Relaxed structures from a DFT study of the aqueous equilibrium [Ni(H2O)6]²⁺ + C2H3O3⁻ ⇌ [Ni(C2H3O3)(H2O)4]⁺ + 2 H2O; ligand, in any protonation state: glycolate

They can include metastable forms and fragments. Learned potentials proposed many of the starting structures.

A dissolved species (2 C, 13 H, 1 Ni and 8 O atoms, charge +1, triplet), relaxed in B3LYP-D4 in a continuum of water:
24
pbc="F F F"
Ni -0.026 0.249 1.07
O 0.206 -0.941 -4.221
C -0.635 -0.955 -3.083
C 0.071 -0.418 -1.844
O -0.613 -0.394 -0.775
O 1.263 -0.042 -1.966
H -0.975 -1.982 -2.865
H -1.534 -0.338 -3.257
O -1.955 -0.248 1.726
O 0.675 -1.658 1.601
O 1.895 0.743 0.45
O 0.382 0.862 3.039
O -0.68 2.211 0.69
H 1.061 -0.578 -3.922
H -1.981 -0.664 2.604
H -2.405 -0.87 1.132
H 1.582 -1.815 1.291
H 0.148 -2.377 1.215
H 2.086 1.692 0.51
H 1.836 0.527 -0.526
H 1.128 0.391 3.445
H 0.607 1.804 3.111
H -1.642 2.303 0.793
H -0.495 2.499 -0.219

A dissolved species (2 C, 11 H, 1 Ni and 7 O atoms, charge +1, triplet), relaxed in B3LYP-D4 in a continuum of water:
21
pbc="F F F"
Ni -0.382 0.372 -0.108
O 1.556 -0.203 0.396
C 1.819 -1.58 0.089
C 0.719 -2.154 -0.805
O -0.316 -1.431 -1.008
O 0.89 -3.293 -1.271
H 2.787 -1.669 -0.426
H 1.854 -2.176 1.014
O -1.109 -0.472 1.678
O 0.386 1.32 -1.821
O -0.355 2.198 0.907
O -2.297 0.807 -0.812
H 1.836 0.001 1.303
H -2.012 -0.194 1.902
H -1.147 -1.441 1.629
H 1.332 1.528 -1.748
H -0.045 2.16 -2.046
H 0.272 2.844 0.541
H -0.13 2.127 1.849
H -2.784 0.018 -1.102
H -2.874 1.237 -0.159

A dissolved species (2 C, 13 H, 1 Ni and 8 O atoms, charge +1, triplet), relaxed in B3LYP-D4 in a continuum of water:
24
pbc="F F F"
Ni 0.923 0.167 -0.126
O -3.62 0.63 0.59
C -3.316 -0.736 0.373
C -1.827 -0.976 0.16
O -1.09 0.06 0.194
O -1.431 -2.15 -0.03
H -3.636 -1.345 1.237
H -3.849 -1.116 -0.516
O 0.615 0.051 -2.204
O 1.224 0.227 1.951
O 0.704 2.249 -0.272
O 1.17 -1.896 -0.151
O 2.991 0.453 -0.339
H -2.771 1.107 0.537
H 0.749 0.9 -2.657
H 1.214 -0.572 -2.647
H 1.936 0.826 2.228
H 0.436 0.522 2.436
H -0.198 2.528 -0.045
H 1.284 2.752 0.323
H 1.59 -2.226 0.659
H 0.209 -2.183 -0.1
H 3.23 1.092 -1.03
H 3.466 -0.362 -0.573

A dissolved species (2 C, 13 H, 1 Ni and 8 O atoms, charge +1, triplet), relaxed in B3LYP-D4 in a continuum of water:
24
pbc="F F F"
Ni -0.787 0.531 0.16
O 3.428 -1.301 0.911
C 2.74 -1.985 -0.12
C 1.354 -1.411 -0.379
O 1.014 -0.424 0.348
O 0.639 -1.929 -1.271
H 2.62 -3.052 0.135
H 3.308 -1.932 -1.065
O -0.992 0.542 2.246
O -2.626 1.516 -0.019
O -1.747 -1.331 0.079
O -0.659 0.462 -1.938
O 0.211 2.363 0.294
H 2.822 -0.607 1.23
H -1.789 0.086 2.564
H -1.033 1.431 2.633
H -2.746 2.268 0.584
H -2.787 1.871 -0.909
H -2.602 -1.309 -0.382
H -1.149 -1.86 -0.492
H -0.201 -0.394 -2.091
H -0.073 1.142 -2.308
H 1.163 2.28 0.118
H -0.107 3.041 -0.326

A dissolved species with 12 outer waters (2 C, 37 H, 1 Ni and 20 O atoms, charge +1, triplet), relaxed in B3LYP-D4 in a continuum of water:
60
pbc="F F F"
Ni -0.072 -0.124 -0.276
O -1.661 -0.483 -5.516
C -1.88 -0.991 -4.215
C -0.978 -0.328 -3.184
O -1.112 -0.712 -1.982
O -0.173 0.549 -3.585
H -1.691 -2.079 -4.183
H -2.927 -0.829 -3.905
O -1.623 -0.976 0.869
O 0.971 -1.97 -0.197
O 1.435 0.712 -1.455
O 0.885 0.427 1.502
O -0.984 1.768 -0.196
H -0.952 0.182 -5.432
H -1.365 -1.307 1.768
H -2.069 -1.715 0.395
H 1.865 -1.88 -0.599
H 0.539 -2.768 -0.608
H 1.819 1.573 -1.12
H 0.995 0.858 -2.328
H 1.339 -0.323 1.949
H 1.553 1.117 1.377
H -1.848 1.755 0.276
H -1.118 2.226 -1.068
O 4.241 0.81 0.889
H 4.03 0.082 0.262
H 3.877 0.516 1.738
O 0.579 3.629 1.216
H 0.571 3.348 2.161
H -0.012 2.989 0.762
O 0.455 2.828 3.877
H 1.252 2.34 4.134
H -0.274 2.156 3.905
O 1.658 -2.006 2.45
H 1.498 -2.246 1.507
H 2.515 -2.382 2.697
O -0.262 -4.127 -1.232
H -1.194 -3.818 -1.153
H -0.192 -4.893 -0.642
O -1.627 1.043 3.932
H -1.323 0.118 3.814
H -2.193 1.208 3.148
O -0.867 -1.626 3.382
H -1.283 -2.371 3.84
H 0.074 -1.88 3.237
O 3.413 -1.058 -1.045
H 3.987 -1.351 -1.769
H 2.809 -0.374 -1.425
O -2.592 -2.722 -1
H -2.212 -1.995 -1.554
H -3.504 -2.855 -1.296
O 2.67 2.793 -0.349
H 3.261 2.2 0.169
H 2.01 3.149 0.297
O -1.173 2.982 -2.601
H -0.55 3.724 -2.651
H -0.748 2.256 -3.104
O -3.055 1.246 1.491
H -2.77 0.328 1.266
H -4.015 1.276 1.362

A dissolved species with 12 outer waters (2 C, 35 H, 1 Ni and 19 O atoms, charge +1, triplet), relaxed in B3LYP-D4 in a continuum of water:
57
pbc="F F F"
Ni 0.213 -0.45 -0.23
O 1.784 -1.447 0.695
C 2.143 -2.658 0.043
C 1.011 -3.129 -0.863
O 0.084 -2.292 -1.118
O 1.045 -4.293 -1.313
H 3.038 -2.516 -0.587
H 2.361 -3.447 0.779
O -1.088 -1.099 1.3
O 1.479 0.154 -1.798
O 0.42 1.355 0.791
O -1.415 0.322 -1.331
H 2.593 -0.891 0.91
H -1.926 -0.582 1.246
H -1.352 -2.054 1.187
H 2.279 0.665 -1.516
H 1.011 0.744 -2.41
H 0.827 2.086 0.263
H 0.954 1.296 1.625
H -1.689 -0.371 -1.988
H -2.185 0.438 -0.72
O 3.752 0.157 1.34
H 3.22 0.592 2.043
H 3.748 0.788 0.585
O -1.824 -1.812 -2.956
H -2.652 -2.29 -2.792
H -1.157 -2.237 -2.364
O -0.726 2.765 -2.351
H -1.005 1.859 -2.066
H -0.772 2.776 -3.319
O 1.379 3.395 -0.754
H 1.257 4.288 -0.399
H 0.677 3.269 -1.44
O -3.165 0.583 0.728
H -2.864 1.468 1.074
H -4.129 0.552 0.806
O 1.821 1.087 3.093
H 1.778 1.814 3.731
H 1.256 0.354 3.46
O -1.593 -5.075 -1.244
H -0.648 -4.838 -1.416
H -2.088 -4.653 -1.962
O -1.787 -3.685 1.136
H -1.784 -4.164 0.271
H -2.646 -3.882 1.538
O 3.509 1.735 -0.918
H 4.237 2.004 -1.498
H 2.888 2.501 -0.87
O -1.896 2.803 1.504
H -1.986 3.442 0.758
H -1.059 2.324 1.315
O 0.207 -0.972 3.73
H -0.449 -0.811 4.425
H -0.311 -1.016 2.889
O -2.09 4.5 -0.687
H -1.676 3.926 -1.374
H -3.005 4.625 -0.98
